Relaxed surfaces of NbTe3Br (C2/c)

Miller indices refer to the conventional cell with roughly a = 7.3 Å, b = 14.2 Å, c = 13.7 Å, beta = 116.8°. A slab's termination, or an adsorbate's site, needn't be the most stable one. Unless it was free, the lattice is the bulk crystal's, which may come from another functional.

A (010) slab (8 Br, 8 Nb and 24 Te atoms), relaxed in r2SCAN+rVV10:
40
Lattice="7.5443 0 0 1.471 12.1961 0 0 0 26.0724" pbc="T T F"
Te 0.273 0.003 7.384
Te 4.235 6.095 7.384
Te 4.82 2.384 7.466
Te 7.232 3.714 7.466
Br 1.481 8.48 8.095
Br 4.498 9.814 8.095
Te 1.999 0.963 9.18
Te 2.509 5.135 9.18
Nb 6.689 1.73 9.466
Nb 5.363 4.368 9.466
Nb 3.652 7.827 9.652
Nb 2.326 10.467 9.652
Te 6.503 7.069 9.95
Te 7.02 11.225 9.95
Br 4.523 2.373 11.016
Br 7.529 3.725 11.016
Te 7.275 0 11.746
Te 4.777 6.098 11.746
Te 1.788 8.471 11.651
Te 4.191 9.823 11.651
Te 4.041 0 14.327
Te 8.011 6.098 14.327
Te 1.052 2.373 14.421
Te 3.456 3.725 14.421
Br 5.259 8.471 15.056
Br 8.264 9.823 15.056
Te 5.768 0.971 16.123
Te 6.284 5.127 16.123
Nb 2.917 1.729 16.421
Nb 1.591 4.369 16.421
Nb 7.424 7.828 16.607
Nb 6.099 10.466 16.607
Te 2.734 7.061 16.892
Te 3.244 11.233 16.892
Br 0.745 2.382 17.978
Br 3.762 3.716 17.978
Te 5.555 8.482 18.607
Te 7.968 9.812 18.607
Te 1.008 6.101 18.688
Te 4.971 12.193 18.688

A (130) slab (12 Br, 12 Nb and 36 Te atoms), relaxed in r2SCAN+rVV10:
60
Lattice="13.6246 0 0 5.0444 12.2706 0 0 0 27.4006" pbc="T T F"
Te 13.632 5.765 7.373
Br 6.725 4.991 7.816
Te 10.043 6.575 7.972
Te 3.509 7.098 8.27
Te 10.16 3.948 8.381
Te 3.364 3.612 8.851
Te 13.506 7.947 9.003
Br 6.869 7.763 9.662
Nb 12.111 5.632 9.813
Nb 15.07 5.66 9.789
Br 13.541 3.406 9.994
Nb 5.294 5.525 9.974
Nb 8.261 5.516 10.011
Te 6.844 3.257 10.89
Te 3.4 7.605 10.888
Te 16.998 11.138 11.188
Te 3.228 4.078 11.473
Te 10.214 7.175 11.504
Br 10.057 10.58 11.576
Te 13.411 12.13 11.73
Te 10.32 4.528 11.862
Te 1.799 0.252 12.001
Br 13.666 6.045 12.013
Te 13.515 9.491 12.187
Te 6.668 5.507 12.426
Te 11.836 1.174 12.697
Te 6.705 9.062 12.829
Br 5.146 1.049 13.386
Nb 4.797 11.203 13.618
Nb 15.472 11.195 13.616
Nb 8.655 11.098 13.783
Nb 11.604 11.105 13.784
Br 16.886 8.981 14.015
Te 1.703 0.968 14.572
Te 10.196 8.856 14.703
Te 15.364 4.523 14.975
Te 8.517 0.539 15.214
Br 8.366 3.985 15.387
Te 6.608 9.778 15.4
Te 11.712 5.502 15.539
Te 13.665 10.171 15.671
Br 17.019 11.72 15.824
Te 11.818 2.855 15.896
Te 5.179 5.952 15.928
Te 10.079 11.162 16.213
Te 5.007 2.425 16.512
Te 15.188 6.773 16.51
Nb 3.114 4.505 17.427
Nb 13.771 4.514 17.389
Br 8.491 6.624 17.407
Nb 6.962 4.37 17.611
Nb 9.921 4.398 17.588
Br 1.538 2.267 17.738
Te 8.526 2.083 18.398
Te 5.043 6.418 18.55
Te 11.871 6.082 19.02
Te 4.899 2.932 19.13
Te 11.988 3.455 19.428
Br 15.307 5.038 19.585
Te 8.4 4.265 20.028

A (110) slab (8 Br, 8 Nb and 24 Te atoms), relaxed in r2SCAN+rVV10:
40
Lattice="7.8855 0 0 -2.9053 13.3113 0 0 0 25.1739" pbc="T T F"
Br 3.124 5.789 7.428
Te 3.545 9.406 7.439
Te 0.762 12.347 7.412
Te 5.512 2.873 7.68
Te 1.109 8.741 8.311
Br 4.035 12.963 8.587
Te 2.223 2.298 8.824
Te 6.014 6.557 9.313
Nb 4.591 0.712 9.482
Nb 2.343 11.133 9.492
Nb 3.977 4.513 9.584
Nb 3.355 7.416 9.612
Te -0.312 11.979 9.889
Te 6.353 2.921 10.209
Br 1.587 5.583 10.37
Te 4.615 9.797 10.777
Te 2.996 2.368 11.378
Br 2.69 12.81 11.623
Te 4.832 6.118 11.733
Te 2.189 9.167 11.711
Te 0.112 1.846 13.441
Te -0.15 12.107 13.463
Br -0.651 8.464 13.551
Te 1.949 5.595 13.796
Te 5.309 11.477 14.397
Br 3.357 2.38 14.804
Te 6.477 5.043 14.965
Te 2.351 9.295 15.285
Nb 1.589 0.548 15.562
Nb 0.967 3.45 15.59
Nb 0.353 7.252 15.692
Nb -0.304 10.142 15.681
Te 6.816 1.407 15.861
Te 2.722 5.665 16.35
Br 5.89 8.311 16.587
Te 0.93 12.534 16.863
Te -0.568 5.09 17.494
Br 1.82 2.174 17.746
Te -1.506 11.868 17.735
Te 1.277 8.927 17.761
